Li2Mg2AlGaO6 (C2)

This crystal was built from LiMgInO3 (Imm2; itself a constructed crystal) by replacing 50% of the In by Ga in an ordered pattern, then replacing In by Al.

How was it computed?
Our DFT code relaxed the cell in HSE06, with our DFT code's soft PAW datasets, plane waves to 420 eV, Gaussian smearing of 0.02 eV. A copy was also relaxed with r2SCAN (our DFT code) and the machine-learned potential MACE-MPA-0.

Computing times, on virtual CPUs of a shared AMD EPYC server
Method | k-points | One run
HSE06 (our DFT code) | 6×6×6 | 2.6 min on 2 CPUs
r2SCAN (our DFT code) | 6×6×6 | 70 s on 1 CPU
LAK (VASP) | 6×6×6 | not given
DD-r2SCANH (VASP) | 3×3×3 | not given
HSE06+BSE (VASP) | 8×7×8 | not given
MACE-MPA-0 | n/a | under 1 s on 1 CPU
One run is the wall time to compute the 12-atom cell from scratch, at fixed geometry with those k-points, plus any analysis of its bands, orbitals and charges, which differs between methods. One run of DD-r2SCANH (VASP) leaves out the run for its permittivity. The time of a method with +BSE in its name includes its semilocal bands and screening, but not the run whose gap it borrows.

Where are the atoms?
Monoclinic, C2 (No. 5), with a = 4.951 Å, b = 8.836 Å, c = 4.950 Å, β = 108.7°
Li 2a (0, 0.021, 0), 2b (0, 0.518, 1/2)
O 4c (0.244, 0.020, 0.745), 4c (0.244, 0.321, 0.745), 4c (0.244, 0.182, 0.256)
Mg 2b (0, 0.847, 1/2), 2a (0, 0.347, 0)
Ga 2a (0, 0.673, 0)
Al 2b (0, 0.173, 1/2)

Li has 6 O at 2.01 to 2.31 Å; Mg has 6 O at 2.02 to 2.12 Å; Al has 6 O at 1.92 to 1.96 Å.

What does the calculation predict?
Property | Method and value
Band gap (eV) | HSE06 gives 6.04, r2SCAN gives 4.97
Formation energy (eV/atom) | HSE06 gives −2.528, r2SCAN gives −2.673, MACE-MPA-0 gives −2.560
Volume per atom (Å³) | HSE06 gives 8.54, r2SCAN gives 8.56, MACE-MPA-0 gives 8.92
Bulk modulus (GPa) | MACE-MPA-0 gives 147
Harmonic-mean electron mass (m_e) | r2SCAN gives 0.403
Shear modulus (GPa) | MACE-MPA-0 gives 107

In HSE06 the gap is direct. The hybrid DD-r2SCANH in the program VASP disagrees on the band gap, giving 7.92 eV. Excitons were added by the Bethe-Salpeter equation (HSE06+BSE, in VASP), on r2SCAN bands moved rigidly to the gap of HSE06. In tests, such excitons' binding energies lay 10 to 90% above those of published calculations. The ions are held still. In a polar crystal their screening weakens the real binding, at times severalfold if it is well under 1 eV. The equation's k-mesh and limited bands can put its refractive index 5% off, or 10% near the absorption edge. HSE06's gap is often 1 to 3 eV too narrow in a wide-gap crystal, and about 1 eV in a thin film, which puts the excitons too low by as much, and an index up to 15% too high. In HSE06+BSE, the lowest direct exciton's binding energy is 0.58 eV, the lowest bright exciton's energy is 5.45 eV and the mean refractive index at 589 nm is 1.80. The binding energy counts from the smallest direct gap, and that exciton is bright.

What is known of its stability?
At 0 K, HSE06 finds no imaginary vibration at the zone centre.